Relaxed structures: Hg0.25Mg0.75Se0.75Te0.25/In0.1875Al0.8125As0.375Sb0.625 on GaSb(110)

Each layer is strained to the substrate's lattice, and an alloy is one quasirandom cell.

Bulk Hg0.25Mg0.75Se0.75Te0.25, strained in its (110) plane (4 Hg, 12 Mg, 12 Se and 4 Te atoms), relaxed in r2SCAN+rVV10:
32
Lattice="8.6394 0 0 0 12.218 0 0 0 8.6401" pbc="T T T"
Mg 8.631 6.249 0.91
Te 2.095 4.504 1.043
Te 6.513 4.522 1.042
Se 2.185 10.702 1.047
Mg 0.006 12.134 0.977
Mg 4.267 0.034 1.076
Hg 4.298 6.209 1.099
Se 6.422 10.82 1.057
Te 0.077 7.718 3.228
Se 4.298 1.457 3.265
Te 8.63 1.453 3.281
Se 4.261 7.699 3.343
Hg 6.421 9.283 3.27
Mg 2.308 9.361 3.272
Mg 2.255 3.023 3.353
Mg 6.35 3.018 3.351
Mg 4.315 0.019 5.42
Se 2.282 4.519 5.436
Se 6.369 4.52 5.444
Hg 8.638 5.971 5.408
Mg 4.325 6.132 5.418
Se 2.23 10.717 5.458
Se 6.457 10.832 5.452
Mg 0.052 12.083 5.528
Mg 2.181 2.905 7.434
Mg 6.465 2.883 7.444
Se 0.014 1.465 7.538
Se 4.312 1.462 7.548
Se 0.058 7.732 7.501
Se 4.251 7.676 7.481
Mg 2.192 9.201 7.553
Hg 6.432 9.186 7.567

A superlattice of the two layers (26 Al, 12 As, 8 Hg, 6 In, 24 Mg, 20 Sb, 24 Se and 8 Te atoms), relaxed in r2SCAN:
128
Lattice="8.6394 0 0 0 12.218 0 0 0 34.2672" pbc="T T T"
Hg 4.301 6.337 0.883
Mg 0.015 12.123 0.905
Mg 8.615 6.081 0.966
Se 2.163 10.628 1.018
Se 6.49 10.676 0.993
Te 2.154 4.417 1.1
Te 6.451 4.404 1.098
Mg 4.322 12.115 1.159
Te 0.01 1.319 3.285
Te 0.083 7.549 3.278
Hg 6.392 9.046 3.254
Mg 2.304 9.187 3.254
Se 4.317 1.274 3.362
Mg 6.357 2.845 3.402
Mg 2.292 2.855 3.391
Se 4.227 7.515 3.396
Se 2.199 10.549 5.448
Se 6.451 10.665 5.415
Se 2.29 4.357 5.466
Se 6.38 4.37 5.472
Hg 0.016 5.834 5.495
Mg 4.329 5.974 5.481
Mg 0.031 11.934 5.526
Mg 4.295 12.043 5.498
Mg 2.17 2.741 7.462
Mg 6.47 2.732 7.47
Se 4.25 7.526 7.529
Se 0.009 1.299 7.552
Se 4.312 1.311 7.587
Se 0.062 7.576 7.587
Hg 6.437 9.044 7.556
Mg 2.192 9.055 7.568
Mg 8.607 6.085 9.638
Te 2.072 4.331 9.715
Te 6.497 4.347 9.722
Se 2.204 10.566 9.691
Se 6.447 10.686 9.691
Mg 0.033 11.994 9.653
Hg 4.274 6.041 9.789
Mg 4.295 12.106 9.75
Te 0.07 7.579 11.947
Mg 2.3 9.222 11.905
Hg 6.43 9.184 11.925
Te 0.009 1.261 12.003
Se 4.307 1.272 11.968
Mg 2.268 2.837 12.021
Mg 6.37 2.817 12.021
Se 4.263 7.578 12.007
Se 2.291 4.398 14.04
Mg 4.343 5.978 14.042
Se 6.376 4.378 14.054
Se 2.204 10.546 14.117
Se 6.433 10.648 14.149
Mg 4.303 12.053 14.134
Hg -0.001 5.846 14.161
Mg 0.013 11.91 14.279
Mg 2.165 2.939 16.128
Se 4.304 1.435 16.218
Se 0.014 1.453 16.24
Mg 6.476 2.932 16.169
Se 4.293 7.451 16.176
Mg 2.188 8.988 16.181
Se 0.024 7.524 16.327
Hg 6.428 9.19 16.482
Sb 2.128 4.634 18.307
Sb 6.517 4.69 18.318
Al 4.299 6.153 18.265
Sb 2.128 10.824 18.318
Al 0.067 0.245 18.394
Al 4.234 0.22 18.372
Al 0.032 6.251 18.421
Sb 6.486 11.046 18.432
As 4.309 1.72 20.328
Sb 4.217 7.85 20.312
Al 2.128 3.021 20.414
Al 6.506 3.022 20.393
As 0.114 7.754 20.418
As 0.002 1.613 20.47
Al 2.021 9.364 20.542
In 6.602 9.29 20.597
In 4.295 0.074 22.444
Al 0.023 6.296 22.421
Sb 2.036 4.582 22.543
Sb 6.617 4.597 22.519
In 4.317 6.156 22.515
As 2.018 10.84 22.548
Al 0.009 0.157 22.568
As 6.603 10.928 22.659
Sb 8.636 7.823 24.639
Al 2.119 9.445 24.607
Al 6.517 9.456 24.632
As 0.009 1.613 24.661
Sb 4.313 1.737 24.714
Al 2.005 3.1 24.708
Al 6.639 3.11 24.701
Sb 4.323 7.93 24.675
Al 4.309 6.241 26.748
Al 0.012 0.317 26.796
Sb 2.122 4.688 26.836
Sb 6.524 4.713 26.843
Sb 6.508 10.99 26.8
Al 4.295 0.235 26.903
Al 0.021 6.331 26.881
Sb 2.114 10.909 26.858
As 0.002 1.632 28.911
As 4.316 1.727 28.862
Al 2.133 3.024 28.935
Al 6.508 3.023 28.928
As 0.102 7.738 28.917
Sb 4.223 7.82 28.874
Al 2.015 9.323 29.029
In 6.603 9.304 29.034
In 4.295 0.067 30.937
Al 0.023 6.319 30.928
Al 0.01 0.172 30.982
As 2.012 10.849 31.015
Sb 2.019 4.569 31.097
Sb 6.63 4.593 31.075
In 4.313 6.12 31.067
As 6.611 10.943 31.115
As 0.008 1.49 33.097
Sb 8.633 7.849 33.111
Sb 4.333 8.057 33.082
Al 2.092 9.457 33.084
Al 6.556 9.492 33.109
Al 2.019 2.933 33.171
Al 6.62 2.932 33.15
Sb 4.313 1.595 33.255
